Relaxed structures from a DFT study of V on Si's site at the stacking fault (4,1) on (0001) in SiC (P63mc); 4H polytype

They can include metastable forms, forms that only their symmetry keeps from distorting, and reference structures, such as a clean host or a free molecule. Many lattices were held, and may come from another functional. Learned potentials proposed many of the starting structures, and made any amorphous part.

A periodic cell with the fault and a point defect at one site (108 C, 107 Si and 1 V atoms, charge +1), relaxed in r2SCAN:
216
Lattice="9.2277 -5.3276 0 0 10.6552 0 0 0 22.6585" pbc="T T T"
Si 4.614 -2.664 0.003
Si 7.69 -2.664 0.003
Si 0 0 0.002
Si 3.076 0 0.002
Si 6.152 0 0.003
Si 1.538 2.663 0.002
Si 4.614 2.663 0.002
Si 7.69 2.663 0.003
Si 0 5.327 0.003
Si 3.076 5.327 0.003
Si 6.152 5.327 0.003
Si 1.538 7.991 0.003
C 4.614 -2.664 1.895
C 7.69 -2.664 1.895
C 0 0 1.895
C 3.076 0 1.895
C 6.152 0 1.895
C 1.538 2.663 1.894
C 4.614 2.663 1.895
C 7.69 2.663 1.895
C 0 5.327 1.895
C 3.076 5.327 1.895
C 6.152 5.327 1.895
C 1.538 7.991 1.895
Si 6.152 -3.552 2.516
Si 1.538 -0.888 2.516
Si 4.614 -0.888 2.516
Si 7.69 -0.888 2.516
Si 0 1.775 2.516
Si 3.076 1.776 2.516
Si 6.152 1.775 2.516
Si 1.538 4.439 2.516
Si 4.614 4.439 2.516
Si 7.69 4.439 2.516
Si 0 7.103 2.516
Si 3.076 7.103 2.516
C 6.152 -3.552 4.405
C 1.538 -0.889 4.405
C 4.614 -0.888 4.405
C 7.69 -0.888 4.405
C 0 1.775 4.405
C 3.076 1.776 4.405
C 6.152 1.776 4.405
C 1.538 4.439 4.405
C 4.614 4.439 4.405
C 7.69 4.439 4.405
C 0 7.103 4.405
C 3.076 7.103 4.405
Si 7.689 -4.44 5.03
Si 3.076 -1.777 5.03
Si 6.152 -1.776 5.031
Si 1.538 0.888 5.029
Si 4.615 0.887 5.03
Si 7.69 0.887 5.032
Si 0 3.552 5.03
Si 3.076 3.552 5.03
Si 6.152 3.551 5.031
Si 1.538 6.215 5.031
Si 4.614 6.215 5.032
Si 0 8.878 5.03
C 7.689 -4.44 6.927
C 6.152 -1.776 6.929
C 1.538 0.887 6.927
C 4.615 0.887 6.927
C 7.69 0.888 6.929
C 0 3.552 6.927
C 3.076 3.552 6.927
C 6.152 3.551 6.929
C 1.538 6.215 6.929
C 4.614 6.215 6.929
C 0 8.878 6.927
C 3.076 8.878 6.927
Si 6.151 -3.552 7.547
Si 9.226 -3.551 7.539
Si 4.614 -0.889 7.543
Si 7.689 -0.888 7.547
Si 3.078 1.777 7.539
Si 6.153 1.776 7.547
Si 1.538 4.44 7.542
Si 4.614 4.44 7.547
Si 7.689 4.439 7.542
Si 0 7.102 7.547
Si 3.076 7.102 7.547
Si 1.538 9.765 7.539
C 6.151 -3.551 9.441
C 9.225 -3.551 9.436
C 4.615 -0.889 9.439
C 7.689 -0.888 9.441
C 3.078 1.777 9.436
C 6.152 1.776 9.441
C 1.538 4.441 9.439
C 4.615 4.439 9.441
C 7.689 4.439 9.439
C 0 7.102 9.441
C 3.076 7.102 9.441
C 1.538 9.764 9.436
Si 0.001 0.001 10.035
Si 3.074 0 10.035
Si 1.538 2.662 10.035
Si 7.685 -2.662 10.062
Si 6.153 0.002 10.063
Si 9.226 -0.001 10.063
Si 4.618 2.666 10.062
Si 7.691 2.662 10.063
Si 3.078 5.327 10.063
Si 6.151 5.329 10.063
Si 1.538 7.986 10.062
Si 4.613 7.989 10.063
C 3.105 -0.017 11.945
C 1.538 2.697 11.944
C 9.199 5.31 11.945
C 7.685 -2.661 11.956
C 6.153 0.001 11.956
C 9.226 0 11.956
C 4.619 2.666 11.956
C 7.69 2.662 11.956
C 3.077 5.328 11.956
C 6.151 5.328 11.956
C 1.538 7.985 11.956
C 4.613 7.99 11.956
Si 7.669 -4.424 12.595
Si 6.146 -1.773 12.587
Si 9.204 -1.766 12.595
V 1.538 0.888 12.584
Si 4.635 0.903 12.595
Si 7.69 0.888 12.588
Si 3.1 3.562 12.595
Si 6.158 3.555 12.587
Si 1.538 6.208 12.587
Si 4.614 6.215 12.588
Si 0.003 8.853 12.595
Si 3.073 8.853 12.595
C 6.151 -1.776 14.472
C 9.226 -1.773 14.474
C 1.538 0.888 14.507
C 4.618 0.888 14.474
C 7.69 0.888 14.472
C 9.226 3.548 14.474
C 3.078 3.554 14.473
C 6.153 3.552 14.472
C 1.538 6.214 14.472
C 4.614 6.215 14.472
C 7.686 6.216 14.474
C 3.077 8.876 14.474
Si 9.205 -3.539 15.115
Si 4.616 -0.889 15.11
Si 7.685 -0.884 15.111
Si 3.099 1.789 15.114
Si 6.158 1.778 15.111
Si 9.227 1.769 15.111
Si 1.538 4.442 15.111
Si 4.619 4.443 15.111
Si 7.688 4.438 15.111
Si 3.076 7.097 15.111
Si 6.146 7.106 15.111
Si 1.538 9.74 15.114
C 6.151 -3.552 16.997
C 9.227 -3.551 16.997
C 4.614 -0.888 16.996
C 7.689 -0.888 16.997
C 3.077 1.776 16.997
C 6.153 1.776 16.997
C 1.538 4.439 16.996
C 4.615 4.44 16.997
C 7.69 4.44 16.996
C 0 7.102 16.997
C 3.076 7.102 16.997
C 1.538 9.765 16.997
Si 3.079 -1.778 17.632
Si 6.152 -1.776 17.632
Si 1.538 0.888 17.63
Si 4.617 0.886 17.632
Si 7.69 0.888 17.632
Si 9.225 3.549 17.632
Si 0 3.555 17.632
Si 3.077 3.555 17.632
Si 6.152 3.551 17.632
Si 1.538 6.216 17.632
Si 4.614 6.215 17.632
Si 7.687 6.214 17.632
C 7.69 -4.44 19.519
C 3.076 -1.776 19.519
C 6.152 -1.776 19.519
C 1.539 0.888 19.517
C 4.614 0.888 19.519
C 7.69 0.888 19.519
C 0 3.551 19.519
C 3.076 3.551 19.519
C 6.153 3.552 19.519
C 1.538 6.215 19.519
C 4.614 6.215 19.519
C 0 8.879 19.519
Si 6.152 -3.552 20.147
Si 1.538 -0.888 20.146
Si 4.614 -0.888 20.147
Si 7.69 -0.888 20.147
Si 0.001 1.776 20.146
Si 3.077 1.776 20.146
Si 6.152 1.776 20.147
Si 1.538 4.439 20.147
Si 4.615 4.44 20.147
Si 7.69 4.439 20.147
Si 0 7.103 20.147
Si 3.076 7.103 20.147
C 6.152 -3.552 22.03
C 1.538 -0.888 22.029
C 4.614 -0.888 22.03
C 7.69 -0.888 22.03
C 0.001 1.775 22.029
C 3.076 1.775 22.029
C 6.152 1.775 22.03
C 1.538 4.439 22.03
C 4.614 4.439 22.03
C 7.69 4.439 22.03
C 0 7.103 22.03
C 3.076 7.103 22.03

A periodic cell with the fault and a point defect at one site (108 C, 107 Si and 1 V atoms, charge +1), relaxed in r2SCAN:
216
Lattice="9.2277 -5.3276 0 0 10.6552 0 0 0 22.6585" pbc="T T T"
Si 4.613 -2.664 -0.001
Si 7.689 -2.664 -0.001
Si 0 0 -0.001
Si 3.076 0 -0.001
Si 6.151 0 -0.001
Si 1.538 2.664 -0.001
Si 4.614 2.664 -0.001
Si 7.689 2.664 -0.001
Si 0 5.327 -0.001
Si 3.075 5.328 -0.001
Si 6.151 5.328 -0.001
Si 1.537 7.991 -0.001
C 4.613 -2.663 1.894
C 7.689 -2.664 1.894
C 0 0 1.894
C 3.076 0 1.894
C 6.152 0 1.895
C 1.538 2.664 1.894
C 4.614 2.664 1.894
C 7.689 2.664 1.894
C 0 5.327 1.894
C 3.076 5.328 1.894
C 6.151 5.328 1.894
C 1.538 7.991 1.894
Si 6.151 -3.551 2.512
Si 1.538 -0.888 2.511
Si 4.614 -0.888 2.513
Si 7.689 -0.888 2.513
Si 0 1.776 2.511
Si 3.076 1.776 2.512
Si 6.152 1.776 2.513
Si 1.538 4.44 2.513
Si 4.613 4.44 2.513
Si 7.689 4.44 2.511
Si 0 7.103 2.512
Si 3.076 7.103 2.513
C 6.15 -3.551 4.404
C 1.538 -0.888 4.404
C 4.614 -0.888 4.405
C 7.689 -0.888 4.405
C 0 1.776 4.404
C 3.077 1.776 4.404
C 6.152 1.775 4.405
C 1.538 4.44 4.405
C 4.613 4.44 4.405
C 7.689 4.439 4.404
C 0 7.102 4.404
C 3.076 7.103 4.405
Si 7.687 -4.438 5.023
Si 3.077 -1.777 5.026
Si 6.151 -1.776 5.03
Si 1.54 0.889 5.023
Si 4.614 0.888 5.03
Si 7.69 0.888 5.03
Si 0 3.553 5.026
Si 3.076 3.552 5.03
Si 6.15 3.551 5.026
Si 1.538 6.215 5.03
Si 4.613 6.216 5.03
Si 0 8.877 5.023
C 7.687 -4.439 6.924
C 3.077 -1.777 6.928
C 6.151 -1.776 6.93
C 1.54 0.889 6.924
C 4.614 0.888 6.929
C 7.69 0.887 6.929
C 0 3.553 6.928
C 3.077 3.552 6.929
C 6.15 3.551 6.928
C 1.537 6.215 6.93
C 4.613 6.216 6.929
C 0 8.877 6.924
Si 6.147 -3.55 7.548
Si 1.536 -0.887 7.52
Si 4.615 -0.886 7.549
Si 7.687 -0.888 7.549
Si 0 1.774 7.52
Si 3.08 1.778 7.548
Si 6.153 1.774 7.549
Si 1.54 4.439 7.549
Si 4.613 4.441 7.549
Si 7.691 4.44 7.52
Si 0 7.098 7.548
Si 3.075 7.102 7.549
C 6.147 -3.549 9.441
C 1.567 -0.905 9.43
C 4.615 -0.887 9.442
C 7.688 -0.888 9.441
C 0 1.81 9.43
C 3.08 1.778 9.441
C 6.152 1.774 9.441
C 1.539 4.44 9.441
C 4.613 4.44 9.441
C 7.66 4.422 9.43
C 0 7.098 9.441
C 3.075 7.102 9.441
Si 4.608 -2.661 10.073
Si 7.665 -2.653 10.081
V 0 0 10.067
Si 3.097 0.015 10.081
Si 6.152 0 10.075
Si 7.692 2.637 10.081
Si 1.562 2.674 10.081
Si 4.619 2.667 10.073
Si 0 5.321 10.073
Si 3.076 5.327 10.074
Si 6.13 5.343 10.081
Si 1.535 7.965 10.081
C 4.612 -2.663 11.958
C 7.687 -2.661 11.96
C 0 0 11.992
C 3.079 0 11.96
C 6.151 0 11.959
C 1.54 2.667 11.96
C 4.614 2.664 11.958
C 7.688 2.66 11.96
C 0 5.326 11.958
C 3.076 5.327 11.959
C 6.148 5.328 11.96
C 1.539 7.987 11.96
Si 7.666 -4.427 12.596
Si 3.077 -1.778 12.592
Si 6.146 -1.772 12.593
Si 1.561 0.901 12.596
Si 4.619 0.89 12.593
Si 7.689 0.881 12.593
Si -0.001 3.554 12.592
Si 3.081 3.555 12.593
Si 6.149 3.55 12.592
Si 1.538 6.209 12.593
Si 4.608 6.218 12.593
Si -0.001 8.852 12.596
C 7.688 -4.44 14.474
C 3.075 -1.776 14.472
C 6.151 -1.776 14.474
C 1.538 0.888 14.474
C 4.614 0.888 14.473
C 7.689 0.886 14.473
C 0 3.551 14.472
C 3.076 3.552 14.473
C 6.151 3.552 14.472
C 1.537 6.214 14.473
C 4.612 6.216 14.473
C -0.001 8.878 14.474
Si 6.147 -3.55 15.11
Si 1.539 -0.889 15.109
Si 4.613 -0.888 15.109
Si 7.689 -0.889 15.109
Si 0 1.777 15.109
Si 3.079 1.778 15.11
Si 6.152 1.776 15.109
Si 1.538 4.439 15.109
Si 4.614 4.44 15.109
Si 7.687 4.438 15.109
Si -0.001 7.098 15.11
Si 3.075 7.103 15.109
C 6.151 -3.552 16.996
C 1.537 -0.888 16.995
C 4.613 -0.888 16.996
C 7.69 -0.889 16.996
C -0.001 1.775 16.995
C 3.075 1.776 16.996
C 6.152 1.776 16.996
C 1.538 4.439 16.996
C 4.614 4.44 16.996
C 7.689 4.44 16.995
C -0.001 7.103 16.996
C 3.075 7.104 16.996
Si 7.689 -4.44 17.629
Si 3.075 -1.776 17.629
Si 6.151 -1.776 17.629
Si 1.538 0.888 17.628
Si 4.614 0.888 17.629
Si 7.689 0.887 17.629
Si 0 3.552 17.629
Si 3.076 3.552 17.629
Si 6.151 3.551 17.629
Si 1.538 6.215 17.629
Si 4.613 6.215 17.629
Si -0.001 8.879 17.628
C 7.689 -4.44 19.518
C 3.075 -1.776 19.518
C 6.151 -1.776 19.518
C 1.538 0.888 19.518
C 4.614 0.888 19.518
C 7.69 0.888 19.518
C 0 3.551 19.518
C 3.076 3.552 19.518
C 6.152 3.552 19.518
C 1.538 6.215 19.518
C 4.613 6.216 19.518
C 0 8.879 19.518
Si 6.151 -3.552 20.143
Si 1.537 -0.888 20.143
Si 4.613 -0.888 20.143
Si 7.689 -0.888 20.143
Si 0 1.776 20.143
Si 3.076 1.776 20.143
Si 6.152 1.776 20.143
Si 1.538 4.439 20.143
Si 4.613 4.44 20.143
Si 7.69 4.44 20.143
Si 0 7.103 20.143
Si 3.075 7.103 20.143
C 6.151 -3.552 22.029
C 1.538 -0.888 22.029
C 4.614 -0.888 22.029
C 7.689 -0.888 22.029
C 0 1.776 22.029
C 3.076 1.776 22.029
C 6.151 1.776 22.029
C 1.538 4.44 22.029
C 4.613 4.44 22.029
C 7.689 4.44 22.029
C -0.001 7.103 22.029
C 3.075 7.103 22.029

A periodic cell with the fault and a point defect at one site (108 C, 107 Si and 1 V atoms, charge +1), relaxed in r2SCAN:
216
Lattice="9.2277 -5.3276 0 0 10.6552 0 0 0 22.6585" pbc="T T T"
Si 4.614 -2.664 0.006
Si 7.69 -2.664 0.006
Si 0 -0.001 0.006
Si 3.076 0 0.005
Si 6.153 -0.001 0.006
Si 1.539 2.663 0.005
Si 4.614 2.663 0.005
Si 7.69 2.663 0.006
Si 0 5.327 0.006
Si 3.077 5.327 0.006
Si 6.153 5.327 0.006
Si 1.539 7.991 0.006
C 4.615 -2.664 1.895
C 7.691 -2.665 1.895
C 0.001 -0.001 1.895
C 3.077 0 1.895
C 6.153 -0.001 1.895
C 1.539 2.663 1.894
C 4.614 2.663 1.894
C 7.69 2.663 1.895
C 0.001 5.327 1.895
C 3.077 5.327 1.895
C 6.152 5.327 1.895
C 1.539 7.991 1.895
Si 6.153 -3.552 2.52
Si 1.539 -0.888 2.52
Si 4.615 -0.888 2.52
Si 7.691 -0.889 2.52
Si 0.001 1.775 2.52
Si 3.077 1.775 2.519
Si 6.152 1.775 2.52
Si 1.539 4.439 2.52
Si 4.614 4.439 2.52
Si 7.69 4.439 2.52
Si 0.001 7.103 2.52
Si 3.077 7.103 2.52
C 6.153 -3.552 4.406
C 1.539 -0.889 4.406
C 4.615 -0.889 4.406
C 7.691 -0.889 4.406
C 0.001 1.775 4.405
C 3.077 1.775 4.405
C 6.153 1.775 4.405
C 1.539 4.439 4.406
C 4.615 4.439 4.406
C 7.691 4.439 4.406
C 0.001 7.103 4.406
C 3.077 7.103 4.406
Si 7.691 -4.441 5.034
Si 3.077 -1.777 5.034
Si 6.153 -1.777 5.034
Si 1.539 0.887 5.034
Si 4.615 0.887 5.034
Si 7.691 0.887 5.034
Si 0.001 3.551 5.034
Si 3.077 3.551 5.034
Si 6.153 3.551 5.034
Si 1.539 6.215 5.034
Si 4.615 6.215 5.034
Si 0.001 8.879 5.034
C 7.69 -4.441 6.929
C 3.077 -1.777 6.929
C 6.153 -1.777 6.929
C 1.539 0.887 6.929
C 4.615 0.887 6.929
C 7.691 0.887 6.929
C 0.001 3.551 6.929
C 3.077 3.551 6.929
C 6.153 3.551 6.929
C 1.539 6.215 6.929
C 4.615 6.215 6.929
C 0.001 8.878 6.929
Si 6.152 -3.553 7.549
Si 1.538 -0.889 7.547
Si 4.615 -0.889 7.548
Si 7.691 -0.889 7.548
Si 0 1.775 7.547
Si 3.077 1.775 7.547
Si 6.153 1.775 7.548
Si 1.539 4.439 7.547
Si 4.615 4.439 7.547
Si 7.691 4.439 7.548
Si 0.001 7.103 7.549
Si 3.077 7.103 7.548
C 6.152 -3.553 9.441
C 4.615 -0.89 9.44
C 7.691 -0.889 9.441
C 0 1.775 9.44
C 3.077 1.775 9.44
C 6.153 1.775 9.44
C 1.538 4.439 9.44
C 4.615 4.439 9.44
C 7.69 4.439 9.441
C 0.001 7.102 9.441
C 3.076 7.103 9.441
C 1.538 9.766 9.44
Si 7.69 -2.665 10.061
Si 0 -0.001 10.057
Si 3.077 -0.003 10.054
Si 6.153 -0.001 10.057
Si 1.537 2.664 10.054
Si 4.616 2.664 10.054
Si 7.691 2.663 10.061
Si 0 5.327 10.061
Si 3.077 5.327 10.057
Si 6.153 5.327 10.061
Si 1.538 7.99 10.062
Si 4.615 7.99 10.062
C 7.69 -2.664 11.956
C 3.076 -0.004 11.952
C 6.154 -0.002 11.954
C 1.536 2.664 11.952
C 4.617 2.664 11.952
C 7.691 2.664 11.956
C 0 5.327 11.956
C 3.076 5.328 11.954
C 6.153 5.327 11.956
C 1.539 7.99 11.956
C 4.614 7.99 11.956
C -0.001 10.654 11.954
Si 7.689 -4.439 12.577
Si 6.151 -1.779 12.577
Si 9.224 -1.774 12.576
Si 1.54 0.888 12.551
Si 4.613 0.888 12.55
Si 7.691 0.889 12.577
Si 3.076 3.549 12.55
Si 6.156 3.553 12.576
Si 1.536 6.215 12.577
Si 4.616 6.215 12.577
Si 0.002 8.877 12.577
Si 3.076 8.874 12.576
C 7.689 -4.44 14.469
C 6.152 -1.778 14.469
C 9.223 -1.774 14.47
C 1.509 0.87 14.46
C 4.644 0.87 14.459
C 7.692 0.888 14.469
C 3.076 3.585 14.459
C 6.157 3.554 14.47
C 1.537 6.216 14.469
C 4.615 6.215 14.469
C 0 8.877 14.469
C 3.076 8.873 14.47
Si 6.152 -3.553 15.106
Si 9.207 -3.539 15.112
Si 4.613 -0.914 15.112
Si 7.685 -0.886 15.106
V 3.077 1.775 15.108
Si 6.174 1.789 15.112
Si 7.696 4.442 15.106
Si 1.516 4.451 15.112
Si 4.637 4.45 15.112
Si 0 7.103 15.106
Si 3.076 7.096 15.106
Si 1.54 9.741 15.112
C 6.152 -3.552 16.995
C 9.223 -3.552 16.997
C 4.616 -0.893 16.997
C 7.69 -0.888 16.995
C 3.076 1.775 17.018
C 6.157 1.776 16.997
C 1.535 4.443 16.997
C 4.617 4.443 16.997
C 7.69 4.439 16.996
C 0 7.103 16.995
C 3.076 7.103 16.996
C 1.536 9.762 16.997
Si 6.157 -1.78 17.634
Si 9.225 -1.774 17.635
Si 1.511 0.872 17.634
Si 4.642 0.872 17.633
Si 7.696 0.885 17.633
Si 9.223 3.547 17.634
Si 3.076 3.583 17.634
Si 6.156 3.553 17.635
Si 1.537 6.221 17.634
Si 4.615 6.221 17.634
Si 7.684 6.213 17.634
Si 3.076 8.875 17.635
C 7.689 -4.44 19.52
C 3.076 -1.777 19.52
C 6.153 -1.777 19.52
C 1.537 0.887 19.516
C 4.616 0.887 19.516
C 7.691 0.887 19.519
C 0 3.552 19.52
C 3.076 3.553 19.516
C 6.153 3.552 19.52
C 1.538 6.216 19.52
C 4.614 6.216 19.52
C 0 8.878 19.52
Si 9.225 -3.551 20.15
Si 4.615 -0.892 20.15
Si 3.077 1.775 20.145
Si 6.155 1.777 20.15
Si 1.536 4.441 20.15
Si 4.617 4.441 20.15
Si 1.538 9.763 20.15
Si 6.152 -3.552 20.15
Si 7.69 -0.888 20.15
Si 7.691 4.44 20.15
Si 0 7.103 20.151
Si 3.076 7.102 20.15
C 6.152 -3.552 22.031
C 1.538 -0.888 22.03
C 4.615 -0.888 22.03
C 7.69 -0.888 22.031
C 0.001 1.775 22.03
C 3.077 1.775 22.026
C 6.152 1.775 22.03
C 1.539 4.439 22.03
C 4.614 4.439 22.03
C 7.69 4.439 22.031
C 0.001 7.103 22.031
C 3.077 7.103 22.031

A periodic cell with the fault and a point defect at one site (108 C, 107 Si and 1 V atoms, charge +1), relaxed in r2SCAN:
216
Lattice="9.2277 -5.3276 0 0 10.6552 0 0 0 22.6585" pbc="T T T"
C 4.614 -2.665 1.894
C 7.689 -2.664 1.894
C 0 0 1.894
C 3.076 -0.001 1.894
C 6.152 0 1.894
C 1.538 2.664 1.894
C 4.614 2.664 1.894
C 7.69 2.664 1.894
C -0.001 5.328 1.894
C 3.076 5.327 1.894
C 6.152 5.328 1.894
C 1.538 7.991 1.894
Si 6.152 -3.552 2.512
Si 9.226 -3.552 2.508
Si 4.615 -0.889 2.508
Si 7.69 -0.888 2.512
Si 3.076 1.776 2.503
Si 6.153 1.776 2.508
Si 1.537 4.441 2.508
Si 4.615 4.441 2.508
Si 7.69 4.44 2.512
Si 0 7.103 2.512
Si 3.076 7.103 2.512
Si 1.537 9.766 2.508
C 6.152 -3.552 4.405
C 9.226 -3.55 4.404
C 4.614 -0.891 4.405
C 7.689 -0.887 4.405
C 3.076 1.776 4.41
C 6.154 1.777 4.404
C 1.536 4.441 4.405
C 4.617 4.441 4.405
C 7.691 4.44 4.405
C 0 7.104 4.405
C 3.076 7.103 4.405
C 1.538 9.765 4.405
Si 6.154 -1.778 5.032
Si 9.225 -1.774 5.031
Si 1.529 0.883 5.009
Si 4.623 0.883 5.008
Si 7.693 0.888 5.032
Si 9.226 3.55 5.032
Si 3.076 3.562 5.008
Si 6.155 3.553 5.031
Si 1.538 6.218 5.032
Si 4.615 6.218 5.032
Si 7.687 6.215 5.032
Si 3.076 8.876 5.031
C 6.154 -1.779 6.929
C 9.223 -1.773 6.928
C 1.495 0.863 6.915
C 4.657 0.863 6.915
C 7.693 0.888 6.929
C 9.227 3.549 6.929
C 3.076 3.602 6.915
C 6.157 3.555 6.928
C 1.536 6.219 6.929
C 4.616 6.219 6.929
C 7.687 6.216 6.929
C 3.076 8.874 6.928
V 3.076 1.776 7.514
Si 6.152 -3.551 7.561
Si 9.203 -3.537 7.566
Si 4.614 -0.916 7.566
Si 7.685 -0.885 7.559
Si 6.177 1.79 7.566
Si 7.695 4.443 7.559
Si 1.514 4.454 7.566
Si 4.639 4.454 7.566
Si 0 7.104 7.561
Si 3.076 7.098 7.559
Si 1.538 9.739 7.566
C 6.152 -3.551 9.444
C 9.223 -3.551 9.444
C 4.616 -0.892 9.444
C 7.689 -0.887 9.443
C 3.076 1.776 9.446
C 6.157 1.776 9.444
C 1.536 4.444 9.444
C 4.617 4.444 9.444
C 7.691 4.441 9.443
C 0 7.104 9.444
C 3.076 7.103 9.443
C 1.536 9.763 9.444
Si 7.684 -2.661 10.079
Si 3.076 -0.024 10.073
Si 6.154 -0.001 10.077
Si 9.223 0.004 10.079
Si 1.517 2.676 10.073
Si 4.635 2.676 10.073
Si 7.696 2.667 10.079
Si 3.076 5.331 10.077
Si 6.157 5.332 10.079
Si 9.226 5.327 10.077
Si 1.537 7.985 10.079
Si 4.615 7.985 10.079
C 4.614 -2.664 11.959
C 7.689 -2.663 11.959
C 0 0 11.958
C 3.076 0.001 11.954
C 6.152 0 11.958
C 1.539 2.664 11.954
C 4.613 2.664 11.954
C 7.691 2.664 11.959
C 0 5.328 11.959
C 3.076 5.328 11.957
C 6.153 5.328 11.959
C 1.538 7.991 11.959
Si 7.69 -4.439 12.59
Si 6.152 -1.776 12.59
Si 9.225 -1.774 12.588
Si 1.537 0.887 12.587
Si 4.615 0.887 12.587
Si 7.69 0.889 12.59
Si 3.076 3.554 12.587
Si 6.155 3.554 12.589
Si 1.538 6.215 12.59
Si 4.614 6.215 12.59
Si 0.001 8.88 12.59
Si 3.076 8.876 12.588
C 7.69 -4.44 14.472
C 3.076 -1.775 14.47
C 6.152 -1.776 14.472
C 1.539 0.888 14.469
C 4.614 0.888 14.469
C 7.69 0.888 14.472
C 0.001 3.551 14.47
C 3.076 3.551 14.469
C 6.151 3.551 14.47
C 1.538 6.215 14.471
C 4.614 6.216 14.472
C 0 8.88 14.472
Si 6.152 -3.552 15.105
Si 1.538 -0.888 15.104
Si 4.614 -0.887 15.104
Si 7.69 -0.888 15.105
Si 0 1.776 15.104
Si 3.076 1.776 15.104
Si 6.152 1.776 15.104
Si 1.538 4.44 15.104
Si 4.614 4.44 15.104
Si 7.69 4.44 15.105
Si 0 7.104 15.105
Si 3.076 7.104 15.105
C 6.152 -3.552 16.995
C 1.538 -0.888 16.994
C 4.614 -0.888 16.994
C 7.69 -0.888 16.994
C 0 1.776 16.994
C 3.076 1.776 16.993
C 6.152 1.776 16.994
C 1.538 4.439 16.994
C 4.614 4.44 16.994
C 7.689 4.44 16.994
C 0 7.103 16.994
C 3.076 7.104 16.994
Si 7.69 -4.44 17.624
Si 3.076 -1.776 17.624
Si 6.152 -1.776 17.624
Si 1.538 0.888 17.624
Si 4.614 0.888 17.624
Si 7.69 0.888 17.624
Si 0 3.552 17.624
Si 3.076 3.552 17.624
Si 6.152 3.552 17.624
Si 1.538 6.215 17.624
Si 4.614 6.216 17.624
Si 0 8.879 17.624
C 7.69 -4.44 19.517
C 3.076 -1.776 19.517
C 6.152 -1.776 19.517
C 1.538 0.888 19.517
C 4.614 0.888 19.517
C 7.69 0.888 19.517
C 0 3.551 19.517
C 3.076 3.551 19.516
C 6.152 3.551 19.517
C 1.538 6.215 19.517
C 4.614 6.215 19.517
C 0 8.879 19.517
Si 6.152 -3.552 20.139
Si 1.538 -0.888 20.139
Si 4.614 -0.888 20.139
Si 7.69 -0.888 20.139
Si 0 1.775 20.139
Si 3.076 1.776 20.139
Si 6.152 1.776 20.139
Si 1.538 4.439 20.139
Si 4.614 4.439 20.139
Si 7.69 4.439 20.139
Si 0 7.103 20.139
Si 3.076 7.103 20.139
C 6.152 -3.552 22.028
C 1.538 -0.888 22.028
C 4.614 -0.888 22.028
C 7.69 -0.888 22.028
C 0 1.776 22.028
C 3.076 1.775 22.028
C 6.152 1.775 22.028
C 1.538 4.439 22.028
C 4.614 4.439 22.028
C 7.69 4.439 22.028
C 0 7.103 22.028
C 3.076 7.103 22.028
Si 4.614 -2.664 22.654
Si 7.689 -2.664 22.654
Si 0 0 22.654
Si 3.076 -0.001 22.653
Si 6.152 0 22.654
Si 1.538 2.664 22.653
Si 4.614 2.664 22.653
Si 7.69 2.664 22.654
Si 0 5.327 22.654
Si 3.076 5.327 22.654
Si 6.152 5.327 22.654
Si 1.538 7.991 22.654
